Relaxed surfaces of ScRhTe (F-43m)

Miller indices refer to the conventional cell with roughly a = 6.3 Å. A slab's termination, or an adsorbate's site, needn't be the most stable one. Unless it was free, the lattice is the bulk crystal's, which may come from another functional.

A (110) slab (7 Rh, 7 Sc and 7 Te atoms), relaxed in r2SCAN:
21
Lattice="4.4379 0 0 0 6.2761 0 0 0 28.2136" pbc="T T F"
Te 0 3.249 7.283
Sc 0 0.09 7.601
Rh 2.219 1.566 7.677
Sc 2.219 3.107 9.628
Rh 0 4.74 9.698
Te 2.219 6.224 9.698
Rh 2.219 1.534 11.895
Te 0 3.105 11.878
Sc 0 6.252 11.899
Sc 2.219 3.103 14.107
Rh 0 4.671 14.107
Te 2.219 6.238 14.107
Rh 2.219 1.534 16.319
Te 0 3.105 16.335
Sc 0 6.252 16.314
Rh 0 4.74 18.516
Te 2.219 6.224 18.515
Sc 2.219 3.107 18.586
Rh 2.219 1.566 20.537
Sc 0 0.09 20.612
Te 0 3.249 20.931

A (100) slab (10 Rh, 10 Sc and 10 Te atoms), relaxed in r2SCAN:
30
Lattice="6.2761 0 0 0 6.2761 0 0 0 30.5902" pbc="T T F"
Rh 1.569 4.707 7.887
Te 3.27 0.132 8.905
Te 6.144 3.006 8.905
Sc 3.056 3.22 9.121
Sc 0.082 6.194 9.121
Rh 1.569 1.569 10.631
Rh 4.707 4.707 10.631
Sc 3.138 -0.001 12.125
Sc 0 3.139 12.125
Te 3.137 3.139 12.179
Te 0.001 6.275 12.179
Rh 4.707 1.569 13.724
Rh 1.569 4.707 13.727
Sc 0 0 15.295
Te 3.139 0 15.295
Sc 3.138 3.138 15.295
Te 6.275 3.138 15.295
Rh 1.569 1.569 16.863
Rh 4.707 4.707 16.866
Te 0.001 0.001 18.411
Te 3.137 3.137 18.411
Sc 3.138 0.001 18.465
Sc 0 3.137 18.465
Rh 4.707 1.569 19.959
Rh 1.569 4.707 19.959
Sc 0.082 0.082 21.47
Sc 3.056 3.056 21.47
Te 6.144 3.27 21.685
Te 3.27 6.144 21.685
Rh 1.569 1.569 22.703

A (331) slab (10 Rh, 10 Sc and 10 Te atoms), relaxed in r2SCAN with the first 12 atoms held:
30
Lattice="4.4379 0 0 2.2189 9.6721 0 0 0 28.5784" pbc="T T F"
Te 4.438 4.072 11.769
Rh 2.219 2.545 12.129
Sc 4.438 1.018 12.489
Te 2.219 7.636 13.209
Rh 4.438 6.109 13.569
Sc 2.219 4.582 13.929
Te 2.219 1.527 14.649
Rh 0 0 15.009
Sc 4.438 8.145 15.369
Te 4.438 5.091 16.089
Rh 2.219 3.563 16.449
Sc 4.438 2.036 16.809
Te 4.438 2.944 7.42
Rh 2.219 1.536 8.044
Sc 4.438 0.023 8.289
Te 2.219 6.689 8.773
Rh 4.438 5.077 9.322
Sc 2.219 3.617 9.551
Te 2.219 0.488 10.392
Rh 2.219 8.691 10.714
Sc 4.438 7.074 10.971
Te 2.219 8.647 17.543
Rh 4.438 7.173 17.875
Sc 2.219 5.611 18.264
Te 2.219 2.49 18.944
Rh 4.438 1.034 19.286
Sc 4.438 9.145 19.696
Rh 2.219 4.54 20.525
Te 4.438 6.24 20.554
Sc 4.438 3.169 20.874

A (210) slab (20 Rh, 20 Sc and 20 Te atoms), relaxed in r2SCAN with the first 26 atoms held:
60
Lattice="7.6866 0 0 -2.5622 11.4585 0 0 0 28.9337" pbc="T T F"
Rh 0 1.719 11.66
Rh 2.562 7.448 11.66
Sc 5.124 1.146 12.362
Te 6.405 4.01 12.362
Sc 0 6.875 12.362
Te 1.281 9.74 12.362
Rh 3.843 3.438 13.063
Rh -1.281 9.167 13.063
Te 0 0 13.765
Sc 1.281 2.865 13.765
Te 2.562 5.729 13.765
Sc 3.843 8.594 13.765
Rh 0 5.156 14.467
Rh 2.562 10.886 14.467
Te 3.843 1.719 15.169
Sc 5.124 4.583 15.169
Te -1.281 7.448 15.169
Sc 0 10.313 15.169
Rh 1.281 1.146 15.87
Rh 3.843 6.875 15.87
Sc 6.405 0.573 16.572
Te 0 3.438 16.572
Sc 1.281 6.302 16.572
Te 2.562 9.167 16.572
Rh 5.124 2.865 17.274
Rh 0 8.594 17.274
Rh 6.207 2.534 7.788
Te 5.113 4.926 7.954
Te 0.084 10.363 8.063
Sc 3.989 1.876 8.344
Sc -1.13 7.562 8.375
Rh 2.659 4.024 9.046
Rh 5.203 9.656 9.053
Te 6.484 0.537 9.454
Te 1.31 6.358 9.464
Sc -0.053 3.497 9.594
Sc 2.544 9.196 9.567
Rh 3.919 0.034 10.323
Rh -1.264 5.801 10.314
Sc 3.858 5.127 10.918
Sc -1.251 10.869 10.925
Te 2.529 2.278 10.968
Te 5.082 7.995 11.004
Te 3.877 5.119 17.939
Sc 2.536 2.291 18.007
Sc 5.087 8.024 18.017
Te -1.295 10.841 17.955
Rh 1.336 4.654 18.619
Rh 3.808 10.381 18.611
Sc 6.49 4.004 19.346
Sc 1.309 9.755 19.36
Te 5.071 1.183 19.467
Te -0.001 6.93 19.48
Rh 2.498 0.595 19.873
Rh 5.013 6.359 19.896
Sc 2.566 5.936 20.546
Sc -0.002 0.183 20.603
Te 3.818 8.717 20.895
Te 1.563 3.07 20.961
Rh 6.738 2.3 21.144
